Relaxed point defects in Lu3Ga5O12 (Ia-3d)

Each is one defect in a periodic cell, named by the atoms that it adds and removes. Nearby atoms may have rearranged, and its site needn't be the most stable one. Unless it was free, the lattice is the bulk crystal's, which may come from another functional.

O in place of one Ga atom (Ga19Lu12O49, charge -5), loosely relaxed in r2SCAN:
80
Lattice="6.0858 6.0858 -6.0858 6.0858 6.0858 6.0858 6.0858 -6.0858 -6.0858" pbc="T T T"
O 11.936 1.296 -9.595
Ga 10.743 -0.078 -9.254
Ga 9.21 3.005 -9.15
O 13.53 2.871 -8.769
O 9.44 1.145 -8.467
Ga 12.162 3.022 -7.659
O 8.539 3.314 -7.339
O 7.963 -0.306 -6.726
O 6.835 -4.067 -6.367
O 11.488 1.853 -6.43
O 12.785 4.313 -6.362
Ga 9.234 -1.504 -6.152
Ga 9.228 4.548 -6.154
Ga 6.142 0.083 -6.051
Lu 9.16 1.506 -6.084
Lu 15.108 4.712 -6.06
O 6.862 1.957 -5.73
O 8.013 5.672 -5.535
O 10.413 -0.315 -5.425
O 13.952 6.528 -5.344
O 8.494 -2.631 -4.939
O 14.432 2.731 -4.948
O 9.889 3.351 -4.896
Lu 6.178 -2.972 -4.55
Lu 12.162 3.058 -4.562
Ga 5.901 3.247 -4.641
O 5.692 5.057 -4.448
O 6.471 -0.627 -4.241
O 12.462 0.756 -4.218
O 11.732 5.547 -4.213
O 9.309 7.263 -4.051
O 8.9 1.173 -3.733
O 15.389 4.88 -3.738
Lu 7.472 5.852 -3.46
O 4.86 2.345 -3.35
O 7.373 3.535 -3.373
O 13.414 8.444 -3.4
Lu 4.6 0.047 -3.064
Ga 15.183 3.045 -3.113
Lu 13.679 6.108 -3.068
Ga 7.71 -0.034 -3.01
Ga 9.16 3.047 -3.035
Lu 10.733 0.004 -2.851
Ga 10.508 6.356 -2.92
O 13.336 3.76 -2.751
O 4.857 -2.238 -2.687
O 10.961 2.401 -2.67
O 2.673 1.21 -2.436
O 9.411 4.946 -2.368
O 8.948 -1.221 -2.307
O 6.489 0.685 -1.831
O 5.751 5.288 -1.764
O 12.011 6.7 -1.811
O 9.934 7.993 -1.807
Lu 6.109 3.077 -1.573
Lu 12.211 9.103 -1.559
Ga 12.165 3.127 -1.475
O 3.708 3.355 -1.291
O 8.459 2.792 -1.182
O 4.279 -0.265 -0.789
O 10.203 0.338 -0.733
O 7.958 6.502 -0.533
O 11.439 4.361 -0.318
Lu 2.853 1.496 -0.096
Ga 9.325 7.775 -0.075
Ga 6.025 0.059 0.036
Ga 9.152 1.583 0.007
Lu 9.132 4.68 -0.031
Ga 6.149 6.118 -0.027
O 10.683 9.424 0.006
O 5.42 1.902 0.256
O 6.855 4.284 0.357
O 10.407 6.485 0.723
O 9.865 2.763 1.207
Ga 6.131 3.055 1.485
O 8.862 4.891 2.307
O 4.878 3.707 2.644
Ga 3.109 2.999 2.892
Ga 7.592 6.022 2.998
O 6.446 5.157 4.099

O in place of one Ga atom (Ga19Lu12O49, charge +2, atomic moments summing to 0.8 μB), loosely relaxed in r2SCAN:
80
Lattice="6.0858 6.0858 -6.0858 6.0858 6.0858 6.0858 6.0858 -6.0858 -6.0858" pbc="T T T"
O 11.822 0.711 -10.317
Ga 10.602 -0.003 -9.122
Ga 9.115 3.016 -9.084
O 13.442 2.325 -8.797
O 9.405 1.185 -8.397
Ga 12.184 3.029 -7.603
O 8.419 3.38 -7.266
O 7.882 -0.377 -6.738
O 6.771 -4.229 -6.427
O 11.497 1.794 -6.428
O 12.861 4.272 -6.404
Ga 6.077 -6.054 -6.078
Lu 9.117 1.494 -6.109
Ga 9.13 4.574 -6.054
Lu 15.201 4.587 -6.052
Ga 9.128 -1.559 -6.047
Ga 6.073 -0.051 -6
O 6.777 1.808 -5.758
O 10.338 -0.345 -5.383
O 13.967 6.459 -5.424
O 7.946 5.823 -5.344
O 14.505 2.7 -4.897
O 9.833 3.352 -4.868
O 8.538 -2.852 -4.825
Lu 6.062 -3.076 -4.56
Lu 12.179 2.966 -4.574
Ga 6.1 3.051 -4.559
O 11.918 5.322 -4.372
O 12.503 0.669 -4.266
O 6.415 -0.766 -4.221
O 8.791 1.162 -3.777
O 15.491 4.896 -3.764
O 9.593 7.081 -3.569
O 4.88 2.381 -3.367
O 7.357 3.756 -3.365
O 13.356 8.423 -3.339
Ga 9.118 2.915 -3.112
Ga 15.201 3.065 -3.079
Ga 9.118 -2.921 -2.965
Lu 4.562 -0.002 -3.038
Ga 7.589 -0.003 -3.037
Lu 10.662 -0.002 -3.038
Lu 7.501 6.084 -3.04
O 10.387 6.085 -3.04
Lu 13.637 6.084 -3.039
O 4.879 -2.386 -2.71
O 10.947 2.335 -2.737
O 13.356 3.744 -2.738
O 9.596 5.09 -2.512
O 2.717 1.228 -2.379
O 8.792 -1.167 -2.298
O 6.416 0.761 -1.854
O 5.738 5.37 -1.845
O 11.92 6.844 -1.705
Lu 6.064 3.071 -1.517
Ga 12.134 3.076 -1.531
Lu 12.178 9.199 -1.503
O 8.538 2.848 -1.251
O 3.718 3.393 -1.246
O 9.833 8.815 -1.208
O 4.241 -0.329 -0.738
O 10.337 0.341 -0.693
O 7.948 6.344 -0.734
O 11.409 4.251 -0.308
Lu 3.022 1.516 -0.156
Ga 6.072 0.046 -0.075
Ga 9.128 1.555 -0.029
Ga 6.079 6.048 0.002
Ga 9.131 7.592 -0.023
Lu 9.11 4.567 0.166
O 5.324 1.831 0.317
O 6.772 4.224 0.351
O 11.496 10.372 0.352
O 10.328 6.411 0.748
O 9.804 2.689 1.255
Ga 6.048 3.005 1.539
O 8.803 4.854 2.388
O 4.861 3.747 2.746
Ga 7.603 6.083 3.049
O 6.416 5.411 4.276

O in place of one Ga atom (Ga19Lu12O49, charge -2, atomic moments summing to 0.9 μB), loosely relaxed in r2SCAN:
80
Lattice="6.0858 6.0858 -6.0858 6.0858 6.0858 6.0858 6.0858 -6.0858 -6.0858" pbc="T T T"
O 11.819 0.694 -10.355
Ga 10.61 -0.01 -9.138
O 13.351 2.361 -8.784
O 9.444 1.22 -8.429
Ga 12.143 3.052 -7.611
O 8.415 3.376 -7.321
O 7.927 -0.318 -6.774
O 12.924 4.262 -6.509
O 6.763 -4.26 -6.41
O 11.497 1.828 -6.415
Ga 9.129 -1.508 -6.104
Ga 6.106 0.044 -6.064
Lu 9.132 1.504 -6.148
Ga 9.135 4.557 -6.092
Lu 15.184 4.583 -6.085
Ga 12.169 6.08 -6.044
O 6.847 1.867 -5.682
O 10.362 -0.324 -5.409
O 7.892 5.73 -5.428
O 14.025 6.471 -5.441
O 8.362 -2.617 -4.886
O 14.508 2.714 -4.889
O 9.814 3.287 -4.95
Ga 6.077 3.079 -4.557
Lu 12.167 3.143 -4.567
Lu 6.106 -3.06 -4.532
O 11.963 5.286 -4.356
O 12.51 0.673 -4.278
O 6.39 -0.653 -4.21
O 9.3 7.403 -3.856
O 8.816 1.158 -3.742
O 15.496 4.873 -3.748
O 4.871 2.383 -3.352
O 7.305 3.728 -3.364
O 13.372 8.449 -3.389
Lu 10.67 -0.02 -3.073
Ga 9.11 2.948 -3.135
Lu 7.655 6.214 -3.12
Lu 4.577 0.034 -3.005
Ga 7.607 -0.021 -3.007
Ga 15.193 3.057 -3.033
Lu 13.454 6.078 -3.048
Ga 15.198 9.111 -3.041
O 9.386 4.878 -2.826
O 4.847 -2.334 -2.717
O 10.952 2.359 -2.728
O 13.374 3.715 -2.674
O 8.829 -1.22 -2.357
O 2.725 1.223 -2.366
O 10.346 5.118 -1.89
O 6.435 0.741 -1.808
O 5.751 5.4 -1.842
O 11.935 6.885 -1.71
Lu 6.096 3.082 -1.526
Ga 12.127 3.08 -1.493
Lu 12.143 9.057 -1.52
O 8.524 2.827 -1.241
O 3.752 3.371 -1.205
O 9.811 8.833 -1.216
O 4.253 -0.324 -0.708
O 10.343 0.34 -0.73
O 7.97 6.368 -0.742
O 11.562 4.235 -0.166
Ga 12.166 0.002 -0.027
Ga 9.146 1.56 -0.041
Ga 6.107 6.095 -0.026
Ga 9.145 7.61 -0.03
Lu 3.054 1.531 0.088
Lu 9.167 4.599 0.11
O 5.393 1.854 0.297
O 6.804 4.259 0.329
O 11.452 10.346 0.316
O 10.344 6.452 0.764
O 9.821 2.716 1.223
Ga 6.067 3.04 1.513
O 8.812 4.881 2.355
O 4.874 3.761 2.704
Ga 3.049 3.016 3.012
Ga 7.61 6.105 3.043
O 6.407 5.4 4.238

O in place of one Ga atom (Ga19Lu12O49, charge -4, atomic moments summing to 0.9 μB), loosely relaxed in r2SCAN:
80
Lattice="6.0858 6.0858 -6.0858 6.0858 6.0858 6.0858 6.0858 -6.0858 -6.0858" pbc="T T T"
O 12.045 1.224 -9.786
Ga 10.739 -0.092 -9.209
O 13.415 2.642 -8.772
O 9.503 1.163 -8.505
Ga 12.144 3.127 -7.592
O 8.562 3.294 -7.346
O 7.976 -0.289 -6.735
O 6.825 -4.054 -6.374
O 11.492 1.868 -6.432
O 12.804 4.34 -6.34
Ga 9.231 4.539 -6.159
Ga 9.22 -1.505 -6.131
Lu 9.172 1.509 -6.069
Ga 6.153 0.111 -6.047
Lu 15.113 4.722 -6.031
O 6.875 1.966 -5.717
O 8.003 5.66 -5.558
O 10.416 -0.32 -5.419
O 13.959 6.541 -5.337
O 8.461 -2.63 -4.913
O 14.441 2.739 -4.942
O 9.886 3.349 -4.885
Lu 6.158 -2.905 -4.611
Ga 5.907 3.258 -4.644
Lu 12.161 3.044 -4.539
O 5.668 5.133 -4.463
O 6.472 -0.619 -4.238
O 12.458 0.754 -4.211
O 11.742 5.564 -4.198
O 9.311 7.252 -4.047
O 8.903 1.154 -3.713
O 15.391 4.881 -3.718
Lu 7.545 5.809 -3.476
O 7.358 3.543 -3.389
O 13.421 8.456 -3.403
O 4.861 2.376 -3.346
Ga 3.118 -3.066 -3.084
Lu 4.594 0.065 -3.063
Ga 15.177 3.049 -3.096
Lu 13.682 6.125 -3.062
Ga 7.695 -0.027 -2.992
Ga 9.163 3.037 -3.034
Lu 10.727 -0.062 -2.886
Ga 10.524 6.362 -2.91
O 13.337 3.771 -2.755
O 4.879 -2.251 -2.716
O 10.96 2.397 -2.676
O 2.68 1.213 -2.432
O 9.427 4.941 -2.37
O 8.838 -1.33 -2.307
O 6.481 0.702 -1.82
O 5.791 5.325 -1.776
O 12.017 6.736 -1.806
O 9.912 7.999 -1.783
Lu 6.106 3.077 -1.558
Lu 12.219 9.11 -1.553
Ga 12.161 3.13 -1.49
O 3.706 3.36 -1.272
O 8.449 2.803 -1.192
O 4.293 -0.283 -0.788
O 10.151 0.313 -0.801
O 7.969 6.488 -0.498
O 11.452 4.387 -0.336
Lu 2.84 1.478 -0.098
Ga 9.318 7.762 -0.051
Ga 9.154 1.582 -0.018
Lu 9.138 4.683 -0.03
Ga 6.157 6.129 -0.015
O 10.708 9.447 0.024
Ga 6.024 0.086 0.058
O 5.4 1.911 0.265
O 6.844 4.284 0.354
O 10.424 6.493 0.736
O 9.892 2.752 1.188
Ga 6.12 3.065 1.494
O 8.872 4.889 2.306
O 4.846 3.699 2.649
Ga 3.068 2.962 2.906
Ga 7.596 6.021 3.005
O 6.446 5.151 4.09

Lu in place of one O atom (Ga20Lu13O47, charge +1), loosely relaxed in r2SCAN:
80
Lattice="6.0858 6.0858 -6.0858 6.0858 6.0858 6.0858 6.0858 -6.0858 -6.0858" pbc="T T T"
O 11.862 0.704 -10.317
Ga 10.662 0.013 -9.088
O 13.405 2.348 -8.789
O 9.434 1.218 -8.455
Ga 12.19 3.048 -7.6
O 8.418 3.385 -7.34
O 7.796 -0.311 -6.888
O 6.776 -4.309 -6.633
O 11.289 1.97 -6.428
O 12.884 4.248 -6.376
Ga 8.983 -1.527 -6.157
Lu 9.051 1.567 -6.12
Lu 15.181 4.498 -6.051
Ga 9.064 4.589 -6.121
Ga 6.098 -0.005 -6.003
Ga 11.919 0.078 -5.997
Ga 5.998 5.963 -5.955
O 6.768 1.843 -5.776
O 10.121 -0.314 -5.398
O 7.898 5.811 -5.389
O 13.991 6.385 -5.37
O 8.348 -2.761 -4.941
O 14.652 2.549 -4.934
O 9.751 3.415 -4.888
Lu 6.064 -3.083 -4.555
Lu 12.008 3.157 -4.59
Ga 6.081 2.994 -4.515
O 6.436 -0.733 -4.244
O 11.847 5.422 -4.221
O 8.772 1.232 -3.782
O 9.451 7.333 -3.754
O 15.555 4.881 -3.731
O 4.907 2.313 -3.301
O 7.261 3.779 -3.341
O 13.332 8.343 -3.317
Ga 9.118 -2.976 -3.138
Lu 10.599 -0.061 -3.079
Ga 3.112 3.043 -3.069
Ga 9.063 3.028 -3.098
Ga 10.61 6.087 -3.072
Lu 13.736 6.066 -3.088
Lu 4.573 -0.113 -2.954
Ga 7.594 0.037 -3.049
Lu 7.625 6.098 -2.989
O 10.885 2.408 -2.755
O 13.394 3.768 -2.789
O 4.905 -2.381 -2.746
O 8.784 -1.187 -2.403
O 9.469 4.811 -2.412
O 2.83 1.165 -2.34
O 6.417 0.682 -1.805
O 5.773 5.47 -1.747
Ga 12.114 3.171 -1.603
O 11.452 6.869 -1.621
Lu 6.103 3.049 -1.492
Lu 12.216 9.235 -1.548
O 8.44 2.614 -1.276
O 9.893 9.045 -1.344
O 3.728 3.397 -1.218
O 8.269 6.415 -0.781
O 4.285 -0.362 -0.654
O 10.324 0.245 -0.694
Ga 9.73 7.494 -0.515
O 11.49 4.252 -0.298
Lu 9.21 4.375 -0.144
Ga 6.108 0.012 0.001
Ga 9.124 1.447 -0.031
Lu 3.141 1.524 0.022
O 5.389 1.829 0.335
O 6.965 4.152 0.289
O 11.41 10.275 0.429
O 10.356 6.419 0.832
O 9.867 2.619 1.17
Ga 6.164 3.049 1.503
Lu 8.048 6.553 1.482
O 8.865 4.798 2.267
O 4.897 3.81 2.602
Ga 9.117 3.051 2.996
Ga 7.04 6.948 3.806
O 6.37 5.317 4.408

Lu in place of one O atom (Ga20Lu13O47, charge +3), loosely relaxed in r2SCAN:
80
Lattice="6.0858 6.0858 -6.0858 6.0858 6.0858 6.0858 6.0858 -6.0858 -6.0858" pbc="T T T"
Ga 12.142 0.009 -12.103
O 11.841 0.715 -10.299
Ga 10.639 0.099 -9.059
Ga 9.116 3.05 -9.076
Ga 9.07 -2.837 -9.044
O 13.388 2.349 -8.809
O 9.474 1.273 -8.259
Ga 12.235 2.985 -7.541
O 8.352 3.411 -7.27
O 7.883 -0.324 -6.724
O 12.804 4.353 -6.486
O 6.769 -4.28 -6.402
O 12.112 1.739 -6.106
Ga 9.098 4.598 -6.097
Lu 15.188 4.609 -6.062
Ga 9.119 -1.501 -6.026
Ga 6.107 -0.099 -6.023
Lu 8.944 1.557 -6.032
O 6.704 1.805 -5.779
O 10.327 -0.247 -5.362
O 13.966 6.448 -5.376
O 7.964 5.824 -5.315
O 8.469 -2.779 -4.869
O 9.843 3.372 -4.929
O 14.325 3.138 -4.72
Ga 5.997 3.006 -4.551
Lu 6.05 -3.087 -4.508
Lu 12.097 3.307 -4.51
O 11.933 5.464 -4.362
O 6.338 -0.737 -4.2
O 8.746 1.196 -3.763
O 15.518 5.024 -3.66
O 4.74 2.345 -3.388
O 7.262 3.683 -3.373
Ga 10.655 5.86 -3.253
O 9.463 7.246 -3.272
O 13.347 8.431 -3.307
Ga 9.094 2.959 -3.067
Lu 7.554 5.995 -3.076
Ga 9.078 -2.95 -3.037
Ga 7.544 0.013 -3.032
Lu 10.568 -0.012 -2.967
Lu 13.701 6.156 -3.011
Lu 4.521 -0.063 -2.941
O 11.009 2.241 -2.804
O 4.847 -2.419 -2.6
O 2.593 1.232 -2.582
O 13.279 3.889 -2.591
O 9.534 4.715 -2.416
O 8.765 -1.163 -2.335
O 6.368 0.779 -1.857
O 5.751 5.392 -1.815
O 11.653 6.68 -1.814
Lu 6.051 3.023 -1.539
Ga 12.112 2.989 -1.505
Lu 12.17 9.248 -1.482
Ga 9.848 7.111 -1.266
O 8.441 2.662 -1.22
O 3.714 3.418 -1.2
O 9.783 8.905 -1.139
O 8.138 6.279 -0.859
O 4.186 -0.265 -0.742
O 10.346 0.343 -0.691
O 11.432 4.182 -0.271
Lu 2.941 1.55 -0.176
Ga 6.096 0.075 -0.079
Ga 9.124 1.491 0.031
Lu 9.172 4.397 -0.019
Ga 5.988 5.92 -0.012
O 5.286 1.826 0.35
O 6.769 4.196 0.314
O 11.452 10.374 0.394
O 10.34 6.436 0.517
Lu 8.443 7.269 1.043
O 9.809 2.654 1.285
Ga 6.041 2.998 1.547
O 8.82 4.9 2.301
O 4.847 3.765 2.731
Ga 7.333 5.96 2.951
O 6.372 5.353 4.361

Lu in place of one O atom (Ga20Lu13O47, charge +5), loosely relaxed in r2SCAN:
80
Lattice="6.0858 6.0858 -6.0858 6.0858 6.0858 6.0858 6.0858 -6.0858 -6.0858" pbc="T T T"
O 11.869 0.663 -10.369
Ga 10.595 -0.04 -9.255
Ga 9.211 2.991 -9.152
O 13.386 2.302 -8.806
O 9.495 1.198 -8.423
Ga 12.228 3.035 -7.582
O 8.502 3.554 -7.24
O 7.918 -0.278 -6.803
O 6.775 -4.247 -6.397
Ga 11.983 -0.036 -6.404
O 12.906 4.308 -6.422
O 11.627 1.815 -6.261
Ga 9.107 -1.482 -6.108
Lu 9.062 1.539 -6.077
Lu 15.189 4.631 -6.142
O 6.758 1.843 -5.811
Ga 9.374 4.581 -5.813
O 7.932 5.761 -5.821
O 10.357 -0.273 -5.39
O 13.987 6.462 -5.375
O 8.415 -2.665 -4.886
O 14.28 2.349 -4.763
O 9.898 3.279 -4.775
Ga 6.062 3.112 -4.665
Lu 6.091 -3.015 -4.577
Lu 12.139 3.343 -4.566
O 6.379 -0.701 -4.317
O 11.796 5.494 -4.321
O 15.493 4.822 -3.863
O 8.759 1.207 -3.75
O 9.382 7.251 -3.82
O 4.829 2.378 -3.464
O 7.31 3.785 -3.488
O 13.411 8.499 -3.329
Ga 9.07 -3.053 -3.075
Lu 4.622 0.021 -3.114
Ga 7.552 -0.012 -3.088
Ga 10.62 6.123 -3.062
Lu 10.469 -0.097 -3.005
Ga 9.067 2.984 -3.048
Ga 15.181 3.06 -3.037
Lu 7.589 6.088 -3.039
Lu 13.681 6.138 -3.045
O 11.186 2.11 -2.888
O 4.917 -2.383 -2.693
O 13.379 3.813 -2.743
O 9.479 4.823 -2.415
O 8.716 -1.222 -2.346
O 2.655 1.129 -2.331
O 5.702 5.275 -1.957
O 6.382 0.734 -1.88
O 11.798 6.801 -1.845
Ga 2.093 -0.681 -1.681
Lu 6.018 2.987 -1.662
Ga 12.2 2.98 -1.58
Lu 12.069 9.042 -1.566
O 8.349 2.759 -1.233
O 3.716 3.399 -1.25
O 9.775 8.845 -1.204
O 4.268 -0.289 -0.688
O 10.268 0.367 -0.741
O 7.88 6.375 -0.738
O 11.482 4.244 -0.423
Lu 9.259 4.546 -0.18
Ga 9.122 7.603 -0.102
Ga 6.128 0.113 -0.041
Ga 12.045 0.102 -0.026
Lu 3.077 1.639 0.02
Ga 9.07 1.577 0.005
Ga 12.171 6.071 -0.04
O 11.506 10.414 0.168
O 5.473 1.989 0.28
O 6.822 4.685 0.736
O 10.259 6.382 0.688
O 9.82 2.785 1.172
Ga 6.115 3.151 1.551
Lu 7.496 6.431 2.07
O 8.847 4.903 2.635
O 4.795 3.699 2.728
O 6.414 5.594 3.879

Lu in place of one O atom (Ga20Lu13O47, charge -1), loosely relaxed in r2SCAN:
80
Lattice="6.0858 6.0858 -6.0858 6.0858 6.0858 6.0858 6.0858 -6.0858 -6.0858" pbc="T T T"
Ga 12.054 -0.067 -12.001
O 11.82 0.763 -10.296
Ga 10.622 0.003 -9.122
O 13.373 2.389 -8.853
O 9.409 1.223 -8.496
Ga 12.184 3.103 -7.665
O 8.41 3.34 -7.27
O 7.817 -0.298 -6.86
O 6.772 -4.344 -6.507
O 11.216 2.047 -6.54
O 12.924 4.215 -6.396
Ga 8.996 -1.486 -6.124
Ga 11.841 0.23 -6.107
Lu 9.038 1.542 -6.139
Lu 15.203 4.481 -6.071
Ga 9.048 4.573 -6.085
O 6.923 1.926 -5.737
O 10.158 -0.286 -5.368
O 7.89 5.796 -5.348
O 13.973 6.393 -5.349
O 8.353 -2.71 -4.916
O 9.767 3.366 -4.897
Lu 6.019 -2.966 -4.625
Lu 12.008 3.126 -4.629
Ga 6.052 2.977 -4.522
O 6.395 -0.652 -4.316
O 11.829 5.346 -4.319
O 8.765 1.201 -3.776
O 9.458 7.359 -3.77
O 15.539 4.837 -3.74
O 13.392 8.451 -3.369
O 4.907 2.274 -3.281
O 7.242 3.773 -3.336
Ga 9.043 2.984 -3.154
Ga 9.128 -2.971 -3.101
Ga 7.552 0.03 -3.076
Ga 3.09 3.018 -3.056
Ga 10.65 6.12 -3.149
Lu 13.688 6.096 -3.071
Lu 10.594 -0.023 -3.001
Lu 7.646 6.158 -2.995
Lu 4.48 -0.079 -2.898
O 13.4 3.705 -2.86
O 4.859 -2.314 -2.773
O 10.904 2.327 -2.792
O 9.496 4.801 -2.601
O 8.762 -1.167 -2.39
O 2.849 1.298 -2.146
O 11.878 6.819 -2.013
O 6.395 0.656 -1.797
O 5.77 5.485 -1.784
Ga 12.221 2.965 -1.651
Lu 6.102 3.092 -1.493
Lu 12.181 9.158 -1.538
O 9.879 9.01 -1.36
O 8.415 2.577 -1.326
O 3.78 3.48 -1.195
O 8.523 6.467 -0.897
O 4.268 -0.356 -0.583
O 10.262 0.306 -0.622
O 11.58 4.23 -0.476
Lu 9.36 4.4 -0.439
Ga 9.995 7.538 -0.157
Ga 6.109 0.013 0
Ga 9.066 1.517 0.043
Ga 12.103 6.22 -0.009
Lu 3.118 1.571 0.051
O 5.436 1.889 0.334
O 7.139 4.234 0.327
O 11.364 10.304 0.496
O 9.978 5.675 1.137
O 9.78 2.787 1.179
O 8.64 8.471 1.17
Lu 7.979 6.31 1.279
Ga 6.205 3.146 1.484
O 4.907 3.845 2.581
Ga 9.055 3.164 3.043
O 8.455 5.027 2.989
Ga 7.259 6.519 3.701
O 6.204 5.254 4.526

Lu in place of one O atom (Ga20Lu13O47, charge +2, atomic moments summing to 0.8 μB), loosely relaxed in r2SCAN:
80
Lattice="6.0858 6.0858 -6.0858 6.0858 6.0858 6.0858 6.0858 -6.0858 -6.0858" pbc="T T T"
Ga 12.118 -0.009 -12.059
O 11.816 0.727 -10.282
Ga 9.071 -2.908 -9.036
Ga 10.63 0.055 -9.05
O 13.373 2.38 -8.799
O 9.425 1.261 -8.375
Ga 12.153 3.039 -7.596
O 8.406 3.42 -7.298
O 7.911 -0.302 -6.751
O 12.841 4.32 -6.487
O 6.763 -4.297 -6.397
O 11.452 1.887 -6.328
Lu 9.113 1.567 -6.084
Ga 9.077 4.597 -6.076
Ga 9.118 -1.499 -6.034
Ga 6.143 -0.074 -6.023
Ga 12.086 -0.044 -6.03
Lu 15.186 4.538 -6.035
O 6.733 1.821 -5.797
O 10.315 -0.297 -5.312
O 7.941 5.82 -5.306
O 13.981 6.418 -5.346
O 8.439 -2.756 -4.871
O 9.785 3.419 -4.861
O 14.325 2.947 -4.764
Lu 12.088 3.211 -4.567
Lu 6.057 -3.07 -4.539
Ga 6.007 2.974 -4.542
O 11.929 5.38 -4.35
O 6.353 -0.718 -4.205
O 8.761 1.195 -3.782
O 15.522 4.946 -3.665
O 4.744 2.295 -3.391
O 9.466 7.267 -3.39
O 7.235 3.691 -3.345
Ga 10.637 5.861 -3.269
O 13.352 8.447 -3.317
Ga 9.088 -2.933 -3.053
Ga 9.072 2.96 -3.078
Lu 7.549 6.03 -3.051
Ga 7.56 0.027 -3.039
Lu 10.573 -0.019 -2.968
Lu 13.698 6.127 -3.015
Lu 4.543 -0.065 -2.882
O 10.988 2.251 -2.802
O 4.82 -2.351 -2.697
O 13.316 3.841 -2.614
O 9.509 4.727 -2.408
O 8.767 -1.158 -2.331
O 2.691 1.229 -2.35
O 11.667 6.695 -1.862
O 6.391 0.765 -1.831
O 5.759 5.429 -1.77
Lu 6.048 3.042 -1.516
Ga 12.135 2.969 -1.525
Lu 12.199 9.23 -1.485
Ga 9.888 7.159 -1.251
O 8.451 2.627 -1.244
O 3.744 3.42 -1.183
O 9.856 8.949 -1.208
O 8.208 6.392 -0.905
O 4.232 -0.306 -0.674
O 10.33 0.31 -0.665
O 11.474 4.189 -0.303
Lu 2.996 1.541 -0.084
Lu 9.182 4.383 -0.104
Ga 6.12 0.052 -0.048
Ga 9.116 1.479 0.034
O 6.835 4.179 0.28
O 5.319 1.816 0.373
O 11.431 10.351 0.435
O 10.373 6.424 0.477
Lu 8.444 7.047 1.121
O 9.79 2.7 1.243
Ga 6.074 3.044 1.53
O 8.779 5.02 2.299
O 4.869 3.792 2.706
Ga 9.091 3.085 3.044
Ga 7.328 6.144 3.166
O 6.369 5.314 4.442

Lu in place of one O atom (Ga20Lu13O47, charge +4, atomic moments summing to 0.6 μB), loosely relaxed in r2SCAN:
80
Lattice="6.0858 6.0858 -6.0858 6.0858 6.0858 6.0858 6.0858 -6.0858 -6.0858" pbc="T T T"
O 11.898 0.645 -10.331
Ga 10.616 -0.043 -9.201
Ga 9.213 2.97 -9.169
O 13.411 2.324 -8.783
O 9.466 1.191 -8.443
Ga 12.213 3.063 -7.6
O 8.481 3.548 -7.258
O 7.873 -0.283 -6.845
O 6.755 -4.244 -6.406
O 11.439 1.893 -6.381
O 12.917 4.287 -6.403
Ga 11.931 0.028 -6.231
Ga 9.043 -1.5 -6.141
Lu 9.049 1.542 -6.088
Lu 15.204 4.619 -6.143
O 7.93 5.767 -5.877
O 6.742 1.853 -5.811
Ga 9.354 4.57 -5.846
O 10.237 -0.296 -5.4
O 13.995 6.442 -5.381
O 8.397 -2.694 -4.905
O 14.352 2.397 -4.793
O 9.858 3.298 -4.768
Lu 6.105 -3.019 -4.575
Ga 6.083 3.122 -4.637
Lu 12.104 3.25 -4.572
O 6.409 -0.689 -4.312
O 11.791 5.446 -4.31
O 8.748 1.238 -3.768
O 15.514 4.829 -3.84
O 9.366 7.243 -3.827
O 4.858 2.387 -3.434
O 7.304 3.822 -3.445
O 13.409 8.459 -3.336
Ga 9.092 -3.029 -3.102
Lu 4.66 0.005 -3.079
Ga 7.585 0.004 -3.081
Lu 10.539 -0.029 -3.072
Ga 10.61 6.117 -3.072
Lu 13.669 6.111 -3.057
Ga 9.084 3 -3.012
Ga 15.196 3.049 -3.049
Lu 7.579 6.121 -2.926
O 11.001 2.263 -2.777
O 13.371 3.759 -2.758
O 4.931 -2.368 -2.734
O 8.767 -1.206 -2.37
O 2.679 1.106 -2.37
O 9.447 4.868 -2.362
O 6.411 0.732 -1.863
O 5.704 5.342 -1.846
O 11.774 6.812 -1.846
Ga 2.069 -0.683 -1.733
Lu 6.035 3.033 -1.605
Ga 12.173 3.011 -1.561
Lu 12.091 9.06 -1.582
O 3.701 3.388 -1.253
O 8.346 2.745 -1.219
O 9.818 8.869 -1.238
O 4.29 -0.322 -0.7
O 10.288 0.347 -0.739
O 7.893 6.42 -0.619
O 11.483 4.267 -0.384
Lu 9.241 4.518 -0.156
Ga 9.198 7.635 -0.121
Ga 6.132 0.082 -0.036
Ga 12.054 0.099 -0.001
Lu 3.082 1.612 0.004
Ga 9.085 1.553 -0.012
Ga 12.161 6.087 -0.031
O 11.525 10.408 0.178
O 5.441 1.933 0.284
O 6.88 4.525 0.607
O 10.249 6.38 0.728
O 9.841 2.748 1.163
Ga 6.128 3.108 1.533
Lu 7.63 6.406 1.934
O 8.868 4.851 2.618
O 4.818 3.7 2.695
O 6.427 5.605 3.817
